Relaxed structures: P-4m2 InGaP2(100) [zincblende (110)] on P4/nmm BaHfN2(001)

3 cells of InGaP2(100) on 4 of BaHfN2(001), with [001] along [110]; the film is strained by +2.1% and −2.5% in the plane and −0.3% along its normal. The learned potential PET-MAD placed the film on the substrate, for up to three pairs of terminations. DFT then relaxed up to 6 Å on each side of the interface, with the rest of the substrate held and the rest of the film rigid, and the same atoms of each slab alone.

The interface (24 Ba, 18 Ga, 24 Hf, 18 In, 48 N and 36 P atoms), relaxed in r2SCAN+rVV10:
168
Lattice="4.1228 4.1228 0 -8.2456 8.2456 0 0 0 61.44" pbc="T T F"
Ba 0.004 2.057 6.625
Ba -4.119 6.18 6.625
Ba 0.004 6.18 6.625
Ba -4.119 10.303 6.625
N -2.068 4.116 6.973
N 2.055 4.116 6.973
N -6.191 8.239 6.973
N -2.068 8.239 6.973
Hf -2.062 4.12 8.937
Hf 2.061 4.12 8.937
Hf -6.185 8.243 8.937
Hf -2.062 8.243 8.937
N 0 4.122 9.658
N 4.123 4.122 9.658
N -2.06 6.182 9.66
N 2.063 6.182 9.66
N -4.123 8.244 9.658
N 0 8.244 9.658
N -6.183 10.305 9.66
N -2.06 10.305 9.66
Hf 0.001 2.061 10.369
Hf -4.122 6.184 10.369
Hf 0.001 6.183 10.369
Hf -4.122 10.306 10.369
N 0 2.061 12.348
N -4.123 6.184 12.348
N 0 6.184 12.348
N -4.123 10.307 12.348
Ba -2.061 4.123 12.565
Ba 2.061 4.123 12.565
Ba -6.184 8.246 12.565
Ba -2.061 8.246 12.565
Ba 0 2.061 15.097
Ba -4.123 6.184 15.097
Ba 0 6.184 15.097
Ba -4.123 10.307 15.097
N -2.061 4.123 15.315
N 2.061 4.123 15.315
N -6.184 8.246 15.315
N -2.061 8.246 15.315
Hf -2.061 4.123 17.294
Hf 2.061 4.123 17.294
Hf -6.184 8.246 17.294
Hf -2.061 8.246 17.294
N 0 0 18.009
N -2.061 2.061 18.009
N 2.061 2.061 18.009
N -4.123 4.123 18.009
N 0 4.123 18.009
N -6.184 6.184 18.009
N -2.061 6.184 18.009
N -4.123 8.246 18.009
Hf 0 2.061 18.724
Hf -4.123 6.184 18.724
Hf 0 6.184 18.724
Hf -4.123 10.307 18.724
N 0 2.061 20.703
N -4.123 6.184 20.703
N 0 6.184 20.703
N -4.123 10.307 20.703
Ba -2.061 4.123 20.921
Ba 2.061 4.123 20.921
Ba -6.184 8.246 20.921
Ba -2.061 8.246 20.921
Ba 0 2.061 23.453
Ba -4.123 6.184 23.453
Ba 0 6.184 23.453
Ba -4.123 10.307 23.453
N -2.061 4.123 23.67
N 2.061 4.123 23.67
N -6.184 8.246 23.67
N -2.061 8.246 23.67
Hf -2.062 4.121 25.657
Hf 2.061 4.124 25.658
Hf -6.187 8.241 25.653
Hf -2.06 8.245 25.658
N 2.056 2.059 26.323
N 0 4.123 26.335
N -2.061 6.184 26.334
N -4.126 8.238 26.327
N -2.063 2.063 26.353
N 4.121 4.123 26.351
N -6.182 6.183 26.355
N 0.001 8.243 26.351
Hf 0.002 2.065 27.074
Hf -4.116 6.183 27.078
Hf -0.005 6.178 27.077
Hf -4.132 10.297 27.058
N 0.023 2.084 29.033
N -4.112 6.213 29.037
N 0.001 6.205 29.035
N -4.168 10.288 29.008
Ba -6.19 8.204 29.392
Ba -2.111 4.027 29.496
Ba 2.08 4.092 29.504
Ba -2.036 8.222 29.514
P -1.542 1.782 32.483
P -4.294 4.531 32.486
P -7.043 7.272 32.519
Ga 0.561 1.145 33.246
Ga -4.923 6.638 33.243
Ga -2.228 3.845 33.319
In 1.544 4.89 34.622
In -1.183 7.615 34.623
In -3.953 10.367 34.639
P 1.777 2.368 34.797
P -0.979 5.092 34.813
P -3.703 7.852 34.797
P -1.505 1.819 36.697
P -4.253 4.569 36.697
P -6.998 7.32 36.696
Ga 0.829 1.408 36.77
Ga -1.922 4.15 36.784
Ga -4.664 6.902 36.769
P 1.777 2.355 38.724
In 1.535 4.861 38.725
P -0.971 5.104 38.724
In -1.213 7.61 38.725
P -3.72 7.852 38.724
In -3.962 10.358 38.725
Ga 0.851 1.417 40.712
P -1.477 1.836 40.712
Ga -1.898 4.166 40.712
P -4.225 4.585 40.712
Ga -4.646 6.915 40.712
P -6.974 7.333 40.712
P 1.777 2.355 42.699
In 1.535 4.861 42.699
P -0.971 5.104 42.699
In -1.213 7.61 42.699
P -3.72 7.852 42.699
In -3.962 10.358 42.699
Ga 0.851 1.417 44.686
P -1.477 1.836 44.687
Ga -1.898 4.166 44.686
P -4.225 4.585 44.687
Ga -4.646 6.915 44.686
P -6.974 7.333 44.687
P 1.777 2.355 46.673
In 1.535 4.861 46.674
P -0.971 5.104 46.673
In -1.213 7.61 46.674
P -3.72 7.852 46.673
In -3.962 10.358 46.674
Ga 0.851 1.417 48.66
P -1.477 1.836 48.661
Ga -1.898 4.166 48.66
P -4.225 4.585 48.661
Ga -4.646 6.915 48.66
P -6.974 7.333 48.661
In 1.531 4.845 50.62
In -1.217 7.593 50.62
In -3.966 10.342 50.62
P 1.763 2.328 50.656
P -0.985 5.076 50.656
P -3.734 7.825 50.656
P -1.484 1.819 52.648
P -4.232 4.567 52.648
P -6.981 7.316 52.648
Ga 0.849 1.403 52.683
Ga -1.899 4.152 52.683
Ga -4.648 6.9 52.683
In 1.255 4.564 54.198
In -1.494 7.313 54.198
In -4.242 10.061 54.198
P 1.641 2.201 54.782
P -1.108 4.949 54.782
P -3.856 7.698 54.782

The strained slab of P-4m2 InGaP2(100) [zincblende (110)] alone (18 Ga, 18 In and 36 P atoms), relaxed in r2SCAN+rVV10:
72
Lattice="4.1228 4.1228 0 -8.2456 8.2456 0 0 0 35.84" pbc="T T F"
P -1.571 1.755 6.775
P -4.32 4.504 6.775
P -7.07 7.252 6.774
Ga 0.555 1.133 7.5
Ga -2.194 3.881 7.5
Ga -4.943 6.63 7.5
In 1.527 4.854 8.892
In -1.222 7.603 8.892
In -3.971 10.351 8.892
P 1.77 2.349 9.079
P -0.979 5.098 9.079
P -3.727 7.846 9.079
Ga 0.811 1.391 11.046
P -1.525 1.804 10.973
Ga -1.938 4.139 11.046
P -4.274 4.552 10.973
Ga -4.686 6.888 11.046
P -7.023 7.301 10.973
P 1.752 2.338 12.996
In 1.51 4.844 12.997
P -0.997 5.086 12.996
In -1.239 7.592 12.997
P -3.745 7.835 12.996
In -3.987 10.341 12.997
Ga 0.825 1.4 14.984
P -1.502 1.819 14.984
Ga -1.923 4.149 14.984
P -4.251 4.567 14.984
Ga -4.672 6.897 14.984
P -6.999 7.316 14.984
P 1.752 2.338 16.971
In 1.51 4.844 16.971
P -0.997 5.086 16.971
In -1.239 7.592 16.971
P -3.745 7.835 16.971
In -3.987 10.341 16.971
Ga 0.825 1.4 18.958
P -1.502 1.819 18.959
Ga -1.923 4.149 18.958
P -4.251 4.567 18.959
Ga -4.672 6.897 18.958
P -6.999 7.316 18.959
P 1.752 2.338 20.945
In 1.51 4.844 20.946
P -0.997 5.086 20.945
In -1.239 7.592 20.946
P -3.745 7.835 20.945
In -3.987 10.341 20.946
Ga 0.825 1.4 22.933
P -1.502 1.819 22.933
Ga -1.923 4.149 22.933
P -4.251 4.567 22.933
Ga -4.672 6.897 22.933
P -6.999 7.316 22.933
P 1.738 2.31 24.928
In 1.506 4.828 24.893
P -1.011 5.059 24.928
In -1.243 7.576 24.893
P -3.759 7.807 24.928
In -3.991 10.325 24.893
P -1.509 1.802 26.92
P -4.258 4.55 26.92
P -7.006 7.299 26.92
Ga 0.824 1.386 26.955
Ga -1.925 4.134 26.955
Ga -4.673 6.883 26.955
In 1.229 4.547 28.47
In -1.519 7.295 28.47
In -4.268 10.044 28.47
P 1.615 2.183 29.055
P -1.133 4.932 29.055
P -3.882 7.68 29.055

The interface (24 Ba, 18 Ga, 24 Hf, 18 In, 48 N and 36 P atoms), relaxed in r2SCAN+rVV10:
168
Lattice="4.1228 4.1228 0 -8.2456 8.2456 0 0 0 61.44" pbc="T T F"
Ba 0.004 2.057 6.894
Ba -4.119 6.18 6.894
Ba 0.004 6.18 6.894
Ba -4.119 10.303 6.894
N -2.068 4.116 7.242
N 2.055 4.116 7.242
N -6.191 8.239 7.242
N -2.068 8.239 7.242
Hf -2.062 4.12 9.206
Hf 2.061 4.12 9.206
Hf -6.185 8.243 9.206
Hf -2.062 8.243 9.206
N 0 4.122 9.927
N 4.123 4.122 9.927
N -2.06 6.182 9.928
N 2.063 6.182 9.928
N -4.123 8.244 9.927
N 0 8.244 9.927
N -6.183 10.305 9.928
N -2.06 10.305 9.928
Hf 0.001 2.061 10.638
Hf -4.122 6.184 10.638
Hf 0.001 6.183 10.638
Hf -4.122 10.306 10.638
N 0 2.061 12.617
N -4.123 6.184 12.617
N 0 6.184 12.617
N -4.123 10.307 12.617
Ba -2.061 4.123 12.834
Ba 2.061 4.123 12.834
Ba -6.184 8.246 12.834
Ba -2.061 8.246 12.834
Ba 0 2.061 15.366
Ba -4.123 6.184 15.366
Ba 0 6.184 15.366
Ba -4.123 10.307 15.366
N -2.061 4.123 15.584
N 2.061 4.123 15.584
N -6.184 8.246 15.584
N -2.061 8.246 15.584
Hf -2.061 4.123 17.563
Hf 2.061 4.123 17.563
Hf -6.184 8.246 17.563
Hf -2.061 8.246 17.563
N 0 0 18.278
N -2.061 2.061 18.278
N 2.061 2.061 18.278
N -4.123 4.123 18.278
N 0 4.123 18.278
N -6.184 6.184 18.278
N -2.061 6.184 18.278
N -4.123 8.246 18.278
Hf 0 2.061 18.992
Hf -4.123 6.184 18.992
Hf 0 6.184 18.992
Hf -4.123 10.307 18.992
N 0 2.061 20.972
N -4.123 6.184 20.972
N 0 6.184 20.972
N -4.123 10.307 20.972
Ba -2.061 4.123 21.19
Ba 2.061 4.123 21.19
Ba -6.184 8.246 21.19
Ba -2.061 8.246 21.19
Ba 0 2.061 23.722
Ba -4.123 6.184 23.722
Ba 0 6.184 23.722
Ba -4.123 10.307 23.722
N -2.061 4.123 23.939
N 2.061 4.123 23.939
N -6.184 8.246 23.939
N -2.061 8.246 23.939
Hf -2.045 4.138 25.941
Hf 2.043 4.133 25.911
Hf -6.185 8.246 25.898
Hf -2.053 8.228 25.911
N 4.104 4.125 26.53
N -2.061 10.289 26.534
N 2.049 2.073 26.584
N 2.03 6.205 26.641
N -4.112 8.235 26.59
N 0.02 8.214 26.633
N -2.014 6.184 26.746
N 0 4.172 26.75
Hf -0.013 2.039 27.321
Hf -4.145 6.17 27.314
Hf -4.122 10.312 27.25
Hf 0.038 6.224 27.475
N -0.011 1.905 29.241
N -4.252 6.133 29.237
N -4.084 10.35 29.195
Ba 2.148 3.942 29.527
Ba -2.245 8.35 29.517
N 0.121 6.323 29.551
Ba -2.038 4.222 29.69
Ba -6.224 8.221 29.693
In 0.066 6.277 31.789
P 0.456 3.849 32.33
P -2.363 6.684 32.33
P -5.003 9.472 32.498
In 2.798 3.593 33.05
In -2.635 9.028 33.041
P -2.802 3.423 34.08
Ga -0.468 3.204 34.388
Ga -3.022 5.758 34.385
P 0.066 0.865 34.504
P -5.361 6.293 34.498
Ga -5.868 8.605 34.505
In 0.367 6.595 36.279
P 0.506 4.061 36.405
P -2.167 6.733 36.403
In 3.015 3.803 36.456
In -2.422 9.243 36.453
P -4.926 9.546 36.465
P 0.046 0.773 38.397
Ga -0.375 3.103 38.396
P -2.703 3.522 38.397
Ga -3.123 5.852 38.396
P -5.451 6.27 38.397
Ga -5.872 8.6 38.396
In 3.058 3.798 40.384
P 0.552 4.041 40.383
In 0.31 6.547 40.384
P -2.197 6.79 40.383
In -2.439 9.296 40.384
P -4.945 9.538 40.383
P 0.046 0.773 42.371
Ga -0.375 3.103 42.37
P -2.703 3.522 42.371
Ga -3.123 5.852 42.37
P -5.451 6.27 42.371
Ga -5.872 8.6 42.37
In 3.058 3.798 44.358
P 0.552 4.041 44.357
In 0.31 6.547 44.358
P -2.197 6.79 44.357
In -2.439 9.296 44.358
P -4.945 9.538 44.357
P 0.046 0.773 46.345
Ga -0.375 3.103 46.345
P -2.703 3.522 46.345
Ga -3.123 5.852 46.345
P -5.451 6.27 46.345
Ga -5.872 8.6 46.345
In 3.058 3.798 48.332
P 0.552 4.041 48.332
In 0.31 6.547 48.332
P -2.197 6.79 48.332
In -2.439 9.296 48.332
P -4.945 9.538 48.332
P 0.023 0.754 50.35
Ga -0.39 3.09 50.282
P -2.725 3.503 50.35
Ga -3.139 5.838 50.282
P -5.474 6.251 50.35
Ga -5.887 8.587 50.282
P 0.568 4.045 52.248
P -2.18 6.794 52.248
P -4.929 9.542 52.248
In 3.073 3.801 52.428
In 0.325 6.55 52.428
In -2.424 9.298 52.428
Ga -0.634 2.844 53.839
Ga -3.383 5.593 53.839
Ga -6.131 8.341 53.839
P -0.022 0.708 54.543
P -2.771 3.457 54.543
P -5.519 6.205 54.543

The strained slab of P-4m2 InGaP2(100) [zincblende (110)] alone (18 Ga, 18 In and 36 P atoms), relaxed in r2SCAN+rVV10:
72
Lattice="4.1228 4.1228 0 -8.2456 8.2456 0 0 0 35.84" pbc="T T F"
P 0.421 3.906 6.789
P -2.328 6.655 6.789
P -5.076 9.403 6.789
In 2.788 3.525 7.363
In 0.04 6.273 7.363
In -2.709 9.022 7.362
P 0.048 0.783 8.914
Ga -0.364 3.12 8.88
P -2.701 3.531 8.915
Ga -3.113 5.868 8.88
P -5.449 6.28 8.914
Ga -5.861 8.617 8.88
In 3.061 3.799 10.936
P 0.545 4.031 10.916
In 0.313 6.547 10.936
P -2.204 6.78 10.916
In -2.436 9.296 10.936
P -4.952 9.528 10.916
P 0.051 0.787 12.909
Ga -0.37 3.117 12.909
P -2.698 3.535 12.909
Ga -3.119 5.865 12.909
P -5.447 6.284 12.909
Ga -5.867 8.614 12.909
In 3.063 3.812 14.896
P 0.556 4.054 14.896
In 0.314 6.561 14.896
P -2.192 6.803 14.896
In -2.434 9.309 14.896
P -4.941 9.552 14.896
P 0.051 0.787 16.884
Ga -0.37 3.117 16.883
P -2.698 3.535 16.884
Ga -3.119 5.865 16.883
P -5.447 6.284 16.884
Ga -5.867 8.614 16.883
In 3.063 3.812 18.871
P 0.556 4.054 18.87
In 0.314 6.561 18.871
P -2.192 6.803 18.87
In -2.434 9.309 18.871
P -4.941 9.552 18.87
P 0.051 0.787 20.858
Ga -0.37 3.117 20.858
P -2.698 3.535 20.858
Ga -3.119 5.865 20.858
P -5.447 6.284 20.858
Ga -5.867 8.614 20.858
In 3.063 3.812 22.845
P 0.556 4.054 22.845
In 0.314 6.561 22.845
P -2.192 6.803 22.845
In -2.434 9.309 22.845
P -4.941 9.552 22.845
Ga -0.386 3.103 24.795
Ga -3.134 5.852 24.795
Ga -5.883 8.601 24.795
P 0.028 0.768 24.862
P -2.721 3.517 24.862
P -5.47 6.265 24.862
P 0.573 4.059 26.761
P -2.176 6.807 26.761
P -4.924 9.556 26.761
In 3.078 3.815 26.941
In 0.329 6.563 26.941
In -2.419 9.312 26.941
Ga -0.63 2.858 28.352
Ga -3.378 5.606 28.352
Ga -6.127 8.355 28.352
P -0.017 0.722 29.056
P -2.766 3.47 29.056
P -5.514 6.219 29.056
